Relaxed structures from a DFT study of one Zr atom on free-standing monolayer h-BN with a single B vacancy whose 3 rim atoms are replaced by O

They can include metastable forms and reference structures, such as a clean host or a free molecule. Learned potentials proposed many of the starting structures, and made any amorphous part.

A slab (B35N33O3Zr), relaxed in r2SCAN+rVV10:
72
Lattice="14.9964 0 0 -7.4982 12.9873 0 0 0 14" pbc="T T F"
O 6.19 12.216 6.012
N -1.253 3.636 6.201
N 11.251 3.61 6.238
B 9.998 4.33 6.247
B 12.486 4.345 6.197
B -0.008 4.353 6.225
N -2.506 5.787 6.178
N -0.004 5.788 6.202
N 7.494 5.777 6.244
N 9.993 5.778 6.211
B -1.257 6.507 6.191
B 1.247 6.507 6.228
B 6.246 6.502 6.241
B 8.743 6.5 6.22
B 11.24 6.501 6.192
N -3.755 7.945 6.2
N -1.255 7.948 6.211
N 1.245 7.946 6.238
N 6.248 7.949 6.215
N 8.741 7.949 6.208
B -2.504 8.665 6.225
B -0.004 8.669 6.244
B 4.993 8.667 6.245
B 7.494 8.679 6.204
B 9.994 8.659 6.214
N 7.499 10.14 6.191
B 6.219 10.839 6.155
N 12.534 1.445 6.336
B -1.266 2.208 6.306
B 8.759 2.165 6.348
B 11.272 2.157 6.314
N 1.243 3.621 6.283
N 3.736 3.604 6.328
N 6.243 3.611 6.319
N 8.747 3.611 6.294
B 2.497 4.34 6.285
B 4.993 4.331 6.305
B 7.497 4.332 6.285
N 2.496 5.779 6.251
N 4.995 5.776 6.266
B 3.747 6.502 6.257
N 3.745 7.942 6.257
B 2.495 8.669 6.262
N -4.998 10.105 6.256
N -2.504 10.109 6.272
N -0.007 10.109 6.287
N 2.49 10.106 6.298
N 4.989 10.105 6.253
B -6.233 10.821 6.306
B -3.747 10.823 6.3
B -1.252 10.831 6.3
B 1.246 10.832 6.321
B 3.736 10.84 6.339
N -1.256 12.274 6.335
B 4.998 0.007 6.354
B 7.501 0.006 6.353
N 2.451 1.427 6.424
N 4.981 1.447 6.37
N 7.495 1.45 6.359
N 10.009 1.448 6.383
B 1.224 2.196 6.391
B 3.725 2.16 6.375
B 6.244 2.168 6.35
N -3.757 12.269 6.354
N 1.247 12.272 6.36
B -5.003 12.968 6.428
B 2.514 12.983 6.41
O -0.014 1.554 6.45
O -6.187 12.217 6.488
N 3.743 12.259 6.471
B 5.048 12.95 6.633
Zr 7.063 12.866 7.988

A slab (B35N33O3Zr), relaxed in r2SCAN+rVV10:
72
Lattice="14.9964 0 0 -7.4982 12.9873 0 0 0 14" pbc="T T F"
O 6.165 12.249 6.012
B 9.992 0 6.244
N 9.998 1.446 6.213
N 12.52 1.433 6.19
B 8.744 2.168 6.239
B 11.253 2.16 6.202
N 8.74 3.611 6.242
N 11.244 3.605 6.206
B 9.99 4.331 6.218
B 12.485 4.335 6.212
N -2.505 5.773 6.198
N 9.99 5.775 6.21
B -1.256 6.496 6.224
B 8.738 6.504 6.245
B 11.24 6.493 6.191
N -3.75 7.934 6.178
N -1.254 7.936 6.212
N 8.741 7.948 6.238
B -2.502 8.655 6.192
B -0.003 8.659 6.245
B 9.996 8.65 6.198
N -4.986 10.094 6.203
N -2.498 10.1 6.204
N -0.005 10.102 6.239
B -3.743 10.814 6.228
B -1.25 10.824 6.23
B 4.987 12.963 6.154
B 4.997 0.002 6.286
B 7.494 0.004 6.257
N 4.979 1.443 6.328
N 7.489 1.448 6.264
B -1.254 2.188 6.303
B 6.237 2.169 6.303
N -1.256 3.616 6.254
N 6.238 3.611 6.317
B -0.009 4.34 6.298
B 4.99 4.333 6.349
B 7.49 4.337 6.283
N -0.006 5.775 6.271
N 2.493 5.773 6.335
N 7.491 5.78 6.292
B 1.246 6.498 6.3
B 6.244 6.513 6.347
N 1.243 7.936 6.288
B 2.495 8.66 6.322
B 7.493 8.693 6.314
N 2.489 10.101 6.3
N 7.508 10.142 6.337
B -6.229 10.797 6.308
B 1.247 10.823 6.263
B 3.747 10.813 6.34
N -3.751 12.263 6.285
N -1.256 12.269 6.251
N 1.242 12.269 6.257
N 3.737 12.266 6.253
N 2.451 1.419 6.423
B 1.221 2.181 6.427
B 3.723 2.156 6.375
N 1.238 3.609 6.353
N 3.734 3.6 6.368
B 2.494 4.334 6.353
N 4.993 5.776 6.359
B 3.745 6.503 6.353
N 3.743 7.941 6.361
N 6.248 7.954 6.384
B 4.993 8.683 6.412
B -4.995 12.959 6.392
O -0.022 1.531 6.485
N 4.98 10.11 6.474
O -6.17 12.208 6.454
B 6.231 10.894 6.635
Zr 7.162 12.684 7.988

A slab (B35N33O3Zr, net moment 2 μB), relaxed in r2SCAN+rVV10:
72
Lattice="14.9964 0 0 -7.4982 12.9873 0 0 0 14" pbc="T T F"
O -0.001 1.525 5.965
N 2.476 1.411 6.18
N 4.992 1.434 6.194
N 7.497 1.438 6.195
N 10.002 1.434 6.194
N 12.518 1.411 6.18
B 3.732 2.147 6.199
B 11.262 2.147 6.2
B -1.226 2.165 6.239
B 1.224 2.165 6.238
B 6.244 2.159 6.206
B 8.749 2.159 6.206
N 3.743 3.593 6.235
N 6.246 3.602 6.229
N 8.747 3.602 6.23
N 11.251 3.593 6.236
B 4.994 4.319 6.25
B 7.497 4.324 6.249
B 10 4.319 6.25
N -0.001 10.093 6.234
B -1.248 10.816 6.227
B 1.245 10.816 6.227
N -3.736 12.252 6.229
N -1.247 12.258 6.197
N 1.245 12.258 6.197
N 3.733 12.252 6.229
B -2.491 12.982 6.2
B -0.001 12.983 6.193
B 2.488 12.982 6.2
N -1.25 3.608 6.277
N 1.248 3.608 6.276
B -0.001 4.329 6.283
B 2.496 4.322 6.273
B 12.498 4.322 6.274
N -2.502 5.766 6.287
N -0.001 5.77 6.288
N 2.499 5.766 6.287
N 4.999 5.767 6.28
N 7.497 5.77 6.284
N 9.995 5.767 6.28
B -1.252 6.486 6.288
B 1.249 6.486 6.288
B 3.748 6.485 6.288
B 6.249 6.492 6.299
B 8.745 6.492 6.299
B 11.246 6.485 6.288
N -3.751 7.931 6.29
N -1.251 7.93 6.276
N 1.249 7.93 6.276
N 3.749 7.931 6.29
N 6.252 7.944 6.328
N 8.742 7.944 6.328
B -2.499 8.648 6.275
B -0.001 8.65 6.264
B 2.496 8.648 6.275
B 4.996 8.65 6.311
B 9.998 8.65 6.311
N -4.994 10.096 6.312
N -2.496 10.092 6.253
N 2.494 10.092 6.253
N 4.992 10.096 6.312
B -3.738 10.812 6.269
B 3.735 10.812 6.269
B -4.975 12.963 6.281
B 4.973 12.963 6.282
B 7.497 8.678 6.355
N 7.497 10.146 6.4
B -6.222 10.829 6.388
B 6.219 10.829 6.389
O -6.157 12.222 6.44
O 6.154 12.222 6.44
Zr -0.001 0.454 8.035

A slab (B35N33O3Zr, net moment 2 μB), relaxed in r2SCAN+rVV10:
72
Lattice="14.9964 0 0 -7.4982 12.9873 0 0 0 14" pbc="T T F"
O 2.144 0.064 5.758
Zr -7.14 12.559 6.263
B 2.618 0.108 7.086
B 8.693 10.799 7.427
O 0.02 1.54 7.51
N -3.739 12.265 7.523
N -5.033 10.096 7.63
B -3.78 10.829 7.626
N 2.483 1.464 7.726
B -1.225 2.169 7.722
O 6.15 12.161 7.749
N 12.542 1.391 7.763
B 1.273 2.195 7.758
B 9.971 8.668 7.829
N -2.527 10.096 7.817
B 4.974 12.932 7.841
B -2.52 12.97 7.781
N 4.984 1.434 7.897
N 10.007 1.421 7.93
B 11.261 2.133 7.863
B 3.73 2.157 7.935
N -1.253 3.591 7.875
N 11.249 3.576 7.89
B 9.99 4.309 7.948
B 12.485 4.317 7.91
B 11.227 6.489 7.935
N -3.774 7.93 7.891
N 8.725 7.928 7.944
B -2.527 8.658 7.897
N 7.452 10.088 7.886
B -1.28 10.811 7.91
N -1.265 12.253 7.911
N 7.492 1.429 7.979
B 6.232 2.147 7.992
B 8.743 2.147 7.969
N 1.237 3.607 8.003
N 8.743 3.588 7.988
B -0.008 4.328 7.981
N -2.516 5.757 7.953
N 9.984 5.753 7.957
B -1.271 6.488 8.005
B 8.733 6.485 8.001
N -1.275 7.928 7.997
B 7.474 8.645 8.017
N -0.026 10.088 8.024
B 6.195 10.748 7.955
N 3.735 12.24 7.998
N 1.236 12.25 8.021
B -0.021 12.972 7.974
B 2.48 12.968 7.986
N 3.735 3.595 8.12
N 6.239 3.591 8.084
B 2.492 4.319 8.121
B 4.988 4.31 8.149
B 7.488 4.312 8.06
N -0.02 5.762 8.062
N 7.487 5.756 8.09
B 1.23 6.481 8.145
B -0.027 8.647 8.058
N 2.471 10.083 8.146
B 1.221 10.806 8.066
B 3.716 10.792 8.107
N 2.479 5.758 8.199
N 4.984 5.754 8.213
B 3.732 6.472 8.229
B 6.236 6.473 8.165
N 1.224 7.922 8.152
N 3.723 7.914 8.241
N 6.229 7.918 8.166
B 2.473 8.637 8.19
B 4.974 8.622 8.202
N 4.96 10.068 8.151
